Relaxed structures from a DFT study of these cases:
- tricarbonyl(trimethylenemethane)ruthenium adsorbed on a full inhibitor layer of bis(dimethylamino)dimethylsilane (bound by SiMe2(NMe2)2 → SiC6H17N2* + ½ H2; 1.9 per nm²), less one molecule per cell, on bare Ru(0001)
- the reaction [C6H17N2Si]* + Ru(tmm)(CO)3 → [C6H17N2Si]Ru(tmm)(CO)2* + CO (Ru(tmm)(CO)3 = tricarbonyl(trimethylenemethane)ruthenium) at a full inhibitor layer of bis(dimethylamino)dimethylsilane (bound by SiMe2(NMe2)2 → SiC6H17N2* + ½ H2; 1.9 per nm²) on bare Ru(0001)
- the reaction Ru(tmm)(CO)3 → Ru(tmm)(CO)2* + CO* (Ru(tmm)(CO)3 = tricarbonyl(trimethylenemethane)ruthenium) at a full inhibitor layer of bis(dimethylamino)dimethylsilane (bound by SiMe2(NMe2)2 → SiC6H17N2* + ½ H2; 1.9 per nm²), less one molecule per cell, on bare Ru(0001)
- the reaction Ru(tmm)(CO)3 → C7H5O3Ru* + H* (by C-H scission; Ru(tmm)(CO)3 = tricarbonyl(trimethylenemethane)ruthenium) at a full inhibitor layer of bis(dimethylamino)dimethylsilane (bound by SiMe2(NMe2)2 → SiC6H17N2* + ½ H2; 1.9 per nm²) on bare Ru(0001)
- the reaction Ru(tmm)(CO)3 → Ru(tmm)(CO)2* + CO* (Ru(tmm)(CO)3 = tricarbonyl(trimethylenemethane)ruthenium) at a full inhibitor layer of bis(dimethylamino)dimethylsilane (bound by SiMe2(NMe2)2 → SiC6H17N2* + ½ H2; 1.9 per nm²) on bare Ru(0001)
- tricarbonyl(trimethylenemethane)ruthenium adsorbed on a full inhibitor layer of bis(dimethylamino)dimethylsilane (bound by SiMe2(NMe2)2 → SiC6H17N2* + ½ H2; 1.9 per nm²) on bare Ru(0001)

They can include metastable forms and reference structures, such as a clean host or a free molecule. Learned potentials proposed many of the starting structures, and made any amorphous part.

A slab (C19H40N4O3Ru101Si2), relaxed in r2SCAN+rVV10 with the first 50 atoms held:
169
Lattice="13.485 0 0 -6.7425 11.6784 0 0 0 25" pbc="T T F"
Ru 0 1.557 6
Ru 2.697 1.557 6
Ru 5.394 1.557 6
Ru 8.091 1.557 6
Ru 10.788 1.557 6
Ru -1.349 3.893 6
Ru 1.348 3.893 6
Ru 4.045 3.893 6
Ru 6.742 3.893 6
Ru 9.439 3.893 6
Ru -2.697 6.229 6
Ru 0 6.229 6
Ru 2.697 6.229 6
Ru 5.394 6.229 6
Ru 8.091 6.229 6
Ru -4.046 8.564 6
Ru -1.349 8.564 6
Ru 1.348 8.564 6
Ru 4.045 8.564 6
Ru 6.742 8.564 6
Ru -5.394 10.9 6
Ru -2.697 10.9 6
Ru 0 10.9 6
Ru 2.697 10.9 6
Ru 5.394 10.9 6
Ru 1.348 0.779 8.126
Ru 4.045 0.779 8.126
Ru 6.742 0.779 8.126
Ru 9.439 0.779 8.126
Ru 12.136 0.779 8.126
Ru 0 3.114 8.126
Ru 2.697 3.114 8.126
Ru 5.394 3.114 8.126
Ru 8.091 3.114 8.126
Ru 10.788 3.114 8.126
Ru -1.349 5.45 8.126
Ru 1.348 5.45 8.126
Ru 4.045 5.45 8.126
Ru 6.742 5.45 8.126
Ru 9.439 5.45 8.126
Ru -2.697 7.786 8.126
Ru 0 7.786 8.126
Ru 2.697 7.786 8.126
Ru 5.394 7.786 8.126
Ru 8.091 7.786 8.126
Ru -4.046 10.121 8.126
Ru -1.349 10.121 8.126
Ru 1.348 10.121 8.126
Ru 4.045 10.121 8.126
Ru 6.742 10.121 8.126
Ru 8.092 1.571 10.239
Ru 4.066 3.885 10.249
Ru -2.69 6.242 10.248
Ru -0.015 6.208 10.237
Ru 2.704 6.235 10.235
Ru 5.411 6.228 10.216
Ru -4.016 8.555 10.249
Ru -1.345 8.569 10.226
Ru 1.337 8.564 10.242
Ru -5.404 10.911 10.25
Ru -2.711 10.916 10.235
Ru 0.001 10.885 10.243
Ru 5.391 10.9 10.245
Ru -0.008 1.563 10.276
Ru 2.687 1.559 10.256
Ru 5.388 1.567 10.261
Ru 10.801 1.558 10.254
Ru -1.346 3.875 10.256
Ru 1.337 3.875 10.263
Ru 6.733 3.908 10.282
Ru 9.446 3.894 10.255
Ru 8.088 6.223 10.267
Ru 4.042 8.576 10.251
Ru 6.76 8.574 10.252
Ru 2.675 10.883 10.267
Ru 1.349 5.438 12.247
Ru 4.013 5.414 12.248
Ru 1.381 0.772 12.288
Ru 4.001 0.778 12.284
Ru 6.77 0.817 12.285
Ru 9.438 0.769 12.258
Ru 2.722 3.12 12.306
Ru 10.744 3.103 12.332
Ru 8.107 3.167 12.28
Ru -1.401 5.472 12.286
Ru 9.44 5.455 12.286
Ru 2.719 7.774 12.3
Ru 5.407 7.819 12.28
Ru 8.106 7.788 12.272
Ru -4.048 10.117 12.333
Ru 4.039 10.112 12.275
Ru 6.743 10.116 12.272
Ru -1.368 10.168 12.314
Ru 12.129 0.717 12.379
Ru -0.012 3.107 12.402
Ru 5.414 3.08 12.391
Ru 6.704 5.507 12.394
Ru -0.015 7.677 12.358
Ru -2.678 7.843 12.433
Ru 1.344 10.081 12.467
C -0.014 10.909 13.803
C 1.197 8.079 13.95
C 3.288 4.77 14.124
H 6.043 8.026 14.239
C -3.529 8.728 14.221
H -4.054 9.752 14.219
H 2.972 3.697 14.256
O 6.86 0.361 14.358
C 10.31 2.894 14.426
O 2.27 7.636 14.42
H 4.424 7.201 14.464
N 12.051 0.502 14.649
H 9.472 2.22 14.649
H 7.601 3.579 14.611
H -1.461 4.915 14.586
H 2.519 5.392 14.598
H -4.319 8.05 14.569
N 6.154 5.938 14.668
Ru -0.364 9.118 14.671
H 4.214 10.365 14.663
H 9.943 0.13 14.826
H 0.678 0.291 14.799
N 5.552 3.113 14.756
N -0.23 3.198 14.773
C 5.464 7.242 14.798
H 6.512 10.464 14.795
H 10.055 3.861 14.876
H 0.254 5.263 14.869
H 1.524 2.038 15.04
H 3.704 2.122 15.126
C -0.566 4.594 15.138
Si 4.88 4.722 15.064
C 4.157 11.369 15.116
H 5.149 1.106 15.191
Si 11.815 2.201 15.18
C 6.51 11.5 15.166
H 7.251 2 15.334
C 6.932 3.032 15.282
H 8.114 5.312 15.251
H -1.984 6.767 15.327
C -2.495 8.85 15.29
H -2.519 10.994 15.332
C 4.743 2.079 15.447
H 7.796 7.034 15.352
C 7.363 6.047 15.518
C 0.961 2.808 15.566
H 1.605 3.676 15.692
H 5.462 7.6 15.836
C -1.776 7.727 15.78
C -2.077 10.111 15.779
H -0.762 4.703 16.214
C 0.688 9.407 16.187
H 4.181 11.246 16.207
H 7.005 3.468 16.288
H 6.513 11.473 16.265
H 4.797 2.206 16.536
H 0.689 2.453 16.566
H 7.116 5.964 16.584
H -1.456 7.717 16.816
H -1.751 10.205 16.808
C 4.529 4.939 16.898
O 1.421 9.652 17.044
C 11.67 2.139 17.06
H 4.162 5.952 17.083
H 3.732 4.257 17.206
H 10.673 1.766 17.311
H -1.736 3.137 17.497
H 12.394 1.5 17.569
H 5.384 4.766 17.555

A slab (C12H34N4Ru100Si2), relaxed in r2SCAN+rVV10 with the first 50 atoms held:
152
Lattice="13.485 0 0 -6.7425 11.6784 0 0 0 25" pbc="T T F"
Ru 0 1.557 6
Ru 2.697 1.557 6
Ru 5.394 1.557 6
Ru 8.091 1.557 6
Ru 10.788 1.557 6
Ru -1.349 3.893 6
Ru 1.348 3.893 6
Ru 4.045 3.893 6
Ru 6.742 3.893 6
Ru 9.439 3.893 6
Ru -2.697 6.229 6
Ru 0 6.229 6
Ru 2.697 6.229 6
Ru 5.394 6.229 6
Ru 8.091 6.229 6
Ru -4.046 8.564 6
Ru -1.349 8.564 6
Ru 1.348 8.564 6
Ru 4.045 8.564 6
Ru 6.742 8.564 6
Ru -5.394 10.9 6
Ru -2.697 10.9 6
Ru 0 10.9 6
Ru 2.697 10.9 6
Ru 5.394 10.9 6
Ru 1.348 0.779 8.126
Ru 4.045 0.779 8.126
Ru 6.742 0.779 8.126
Ru 9.439 0.779 8.126
Ru 12.136 0.779 8.126
Ru 0 3.114 8.126
Ru 2.697 3.114 8.126
Ru 5.394 3.114 8.126
Ru 8.091 3.114 8.126
Ru 10.788 3.114 8.126
Ru -1.349 5.45 8.126
Ru 1.348 5.45 8.126
Ru 4.045 5.45 8.126
Ru 6.742 5.45 8.126
Ru 9.439 5.45 8.126
Ru -2.697 7.786 8.126
Ru 0 7.786 8.126
Ru 2.697 7.786 8.126
Ru 5.394 7.786 8.126
Ru 8.091 7.786 8.126
Ru -4.046 10.121 8.126
Ru -1.349 10.121 8.126
Ru 1.348 10.121 8.126
Ru 4.045 10.121 8.126
Ru 6.742 10.121 8.126
Ru 2.691 1.556 10.25
Ru 8.087 1.556 10.238
Ru -4.043 8.566 10.249
Ru -1.348 8.569 10.24
Ru 1.346 8.564 10.249
Ru 6.746 8.569 10.247
Ru -5.395 10.904 10.241
Ru 2.695 10.899 10.245
Ru 5.394 10.904 10.247
Ru -0.009 1.561 10.273
Ru 5.394 1.56 10.251
Ru 10.801 1.559 10.252
Ru -1.342 3.884 10.254
Ru 1.343 3.887 10.256
Ru 4.057 3.891 10.26
Ru 6.73 3.901 10.276
Ru 9.445 3.893 10.25
Ru -2.697 6.229 10.257
Ru -0.004 6.231 10.254
Ru 2.702 6.224 10.255
Ru 5.399 6.22 10.251
Ru 8.088 6.228 10.258
Ru 4.042 8.567 10.254
Ru -2.694 10.902 10.252
Ru -0.004 10.898 10.252
Ru 6.757 0.736 12.286
Ru 1.389 0.766 12.288
Ru 4.032 0.751 12.294
Ru 9.401 0.755 12.267
Ru 2.683 3.089 12.276
Ru 8.101 3.114 12.27
Ru 10.742 3.116 12.343
Ru -1.363 5.485 12.292
Ru 1.342 5.483 12.278
Ru 4.013 5.46 12.34
Ru 9.449 5.478 12.288
Ru -2.692 7.794 12.304
Ru -0.001 7.793 12.299
Ru 2.663 7.803 12.296
Ru 5.385 7.823 12.276
Ru 8.136 7.822 12.283
Ru -4.047 10.128 12.303
Ru -1.35 10.118 12.304
Ru 1.344 10.119 12.305
Ru 4.027 10.089 12.286
Ru 6.76 10.1 12.282
Ru 12.128 0.732 12.379
Ru 0.014 3.127 12.405
Ru 5.397 3.082 12.381
Ru 6.769 5.49 12.384
C 10.426 3.039 14.472
C 3.809 5.505 14.482
H 5.52 7.531 14.507
N 12.073 0.572 14.644
H 7.607 2.786 14.61
H -1.324 5.073 14.572
N 5.507 3.03 14.65
N -0.158 3.282 14.711
N 6.719 5.756 14.667
H 7.272 7.795 14.71
H 4.144 10.499 14.703
H 0.684 0.209 14.781
H 9.951 0.319 14.787
H 4.453 1.213 14.826
H 6.689 1.301 14.845
H 9.549 2.456 14.77
H 2.916 4.972 14.813
H 0.419 5.315 14.804
H 3.687 6.532 14.848
H 6.409 10.457 14.821
H 3.445 2.658 14.88
H 10.3 4.045 14.88
H 8.783 6.082 14.909
C 6.427 7.166 15.012
H 1.418 1.926 15.116
C 6.736 2.364 15.112
C -0.433 4.689 15.088
C 4.132 11.517 15.12
C 4.39 2.24 15.209
Si 11.913 2.283 15.178
H 1.837 3.634 15.182
H 8.279 4.416 15.204
Si 5.315 4.751 15.17
C 6.486 11.497 15.169
C 7.996 5.451 15.344
C 1.069 2.906 15.431
H 6.277 7.289 16.096
H 6.863 2.449 16.201
H -0.593 4.793 16.171
H 4.132 11.437 16.216
H 4.432 2.208 16.306
H 6.499 11.495 16.268
H 7.928 5.666 16.419
H 0.92 2.923 16.519
C 11.878 2.231 17.064
C 5.339 4.717 17.056
H 10.922 1.815 17.392
H 4.421 4.26 17.43
H 5.357 5.737 17.448
H -0.814 1.642 17.531
H -1.551 3.241 17.477
H 6.182 4.182 17.499

A slab (C19H40N4O3Ru101Si2), relaxed in r2SCAN+rVV10 with the first 50 atoms held:
169
Lattice="13.485 0 0 -6.7425 11.6784 0 0 0 25" pbc="T T F"
Ru 0 1.557 6
Ru 2.697 1.557 6
Ru 5.394 1.557 6
Ru 8.091 1.557 6
Ru 10.788 1.557 6
Ru -1.349 3.893 6
Ru 1.348 3.893 6
Ru 4.045 3.893 6
Ru 6.742 3.893 6
Ru 9.439 3.893 6
Ru -2.697 6.229 6
Ru 0 6.229 6
Ru 2.697 6.229 6
Ru 5.394 6.229 6
Ru 8.091 6.229 6
Ru -4.046 8.564 6
Ru -1.349 8.564 6
Ru 1.348 8.564 6
Ru 4.045 8.564 6
Ru 6.742 8.564 6
Ru -5.394 10.9 6
Ru -2.697 10.9 6
Ru 0 10.9 6
Ru 2.697 10.9 6
Ru 5.394 10.9 6
Ru 1.348 0.779 8.126
Ru 4.045 0.779 8.126
Ru 6.742 0.779 8.126
Ru 9.439 0.779 8.126
Ru 12.136 0.779 8.126
Ru 0 3.114 8.126
Ru 2.697 3.114 8.126
Ru 5.394 3.114 8.126
Ru 8.091 3.114 8.126
Ru 10.788 3.114 8.126
Ru -1.349 5.45 8.126
Ru 1.348 5.45 8.126
Ru 4.045 5.45 8.126
Ru 6.742 5.45 8.126
Ru 9.439 5.45 8.126
Ru -2.697 7.786 8.126
Ru 0 7.786 8.126
Ru 2.697 7.786 8.126
Ru 5.394 7.786 8.126
Ru 8.091 7.786 8.126
Ru -4.046 10.121 8.126
Ru -1.349 10.121 8.126
Ru 1.348 10.121 8.126
Ru 4.045 10.121 8.126
Ru 6.742 10.121 8.126
Ru 2.684 1.564 10.243
Ru 8.087 1.552 10.232
Ru 10.799 1.559 10.231
Ru 9.451 3.892 10.246
Ru -0.006 6.215 10.239
Ru 5.402 6.215 10.243
Ru -4.023 8.551 10.239
Ru -1.352 8.576 10.233
Ru 1.349 8.568 10.221
Ru 6.751 8.563 10.246
Ru -5.403 10.908 10.23
Ru -2.717 10.914 10.233
Ru -0.009 1.569 10.273
Ru 5.39 1.565 10.253
Ru -1.344 3.878 10.254
Ru 1.344 3.887 10.263
Ru 4.056 3.89 10.256
Ru 6.73 3.902 10.274
Ru -2.692 6.243 10.262
Ru 2.71 6.23 10.26
Ru 8.092 6.226 10.263
Ru 4.038 8.565 10.262
Ru 0.002 10.903 10.251
Ru 2.682 10.895 10.259
Ru 5.391 10.908 10.252
Ru 9.406 0.748 12.332
Ru 1.381 0.783 12.28
Ru 4.034 0.757 12.27
Ru 6.736 0.783 12.298
Ru 2.68 3.1 12.274
Ru 8.105 3.136 12.27
Ru 10.733 3.083 12.332
Ru 1.348 5.446 12.26
Ru 9.444 5.445 12.281
Ru -1.379 5.46 12.294
Ru 4.024 5.451 12.334
Ru -0.008 7.717 12.314
Ru 2.718 7.792 12.322
Ru 5.409 7.813 12.268
Ru 8.102 7.794 12.269
Ru -4.053 10.119 12.307
Ru 4.096 10.1 12.294
Ru 6.721 10.086 12.256
Ru -1.362 10.223 12.282
Ru 12.151 0.733 12.371
Ru 0.012 3.141 12.41
Ru 5.39 3.088 12.369
Ru 6.758 5.475 12.386
Ru -2.671 7.837 12.442
Ru 1.26 10.129 12.537
C 1.174 8.431 13.862
C 1.736 11.496 13.901
C -3.711 8.72 14.148
H -4.264 9.739 14.128
C 10.387 2.839 14.449
H -1.594 4.999 14.389
O 2.204 7.982 14.428
H 1.031 0.68 14.455
C 3.809 5.48 14.471
H -4.499 8.014 14.455
Ru -0.701 9.014 14.527
N 12.384 0.587 14.641
N 5.382 2.994 14.633
H 5.476 7.454 14.611
H 4.141 1.3 14.679
H 9.58 2.152 14.731
H 3.276 2.838 14.685
N -0.235 3.387 14.746
N 6.686 5.689 14.679
H 4.751 10.346 14.745
H 7.082 10.739 14.702
H 7.448 2.503 14.759
H 2.889 4.976 14.763
H 0.096 5.484 14.763
H 8.783 5.871 14.84
H 3.694 6.5 14.83
H 7.204 7.739 14.825
H 6.337 1.145 14.888
H 10.155 3.809 14.902
C 0.247 0.117 14.988
C -0.698 4.769 14.996
O 8.443 0.049 15.077
C 4.149 2.321 15.078
C 6.383 7.08 15.1
H -2.768 11.025 15.11
C 6.492 2.188 15.174
Si 11.938 2.242 15.181
H 8.161 4.258 15.183
Si 5.275 4.7 15.186
C 7.962 5.317 15.316
C -2.743 8.889 15.261
C 4.716 11.301 15.291
H 3.697 11.668 15.293
H 1.674 3.991 15.352
H -2.282 6.797 15.407
H 1.407 2.252 15.478
C 0.949 3.224 15.609
C -2.297 10.186 15.608
C -2.015 7.776 15.786
H -0.985 4.915 16.048
H 0.439 0.196 16.069
C 0.255 9.423 16.057
H 4.088 2.264 16.175
H 6.239 7.142 16.188
H 6.531 2.235 16.27
H 5.029 11.117 16.326
H 7.955 5.552 16.388
H -1.927 10.377 16.609
H 0.685 3.358 16.665
H -1.685 7.807 16.819
O 0.822 9.637 17.036
C 11.853 2.166 17.06
C 5.319 4.643 17.068
H 10.93 1.658 17.349
H -0.801 1.641 17.537
H -1.675 3.171 17.488
H 4.468 4.075 17.451
H 6.226 4.2 17.487
H 5.222 5.65 17.478
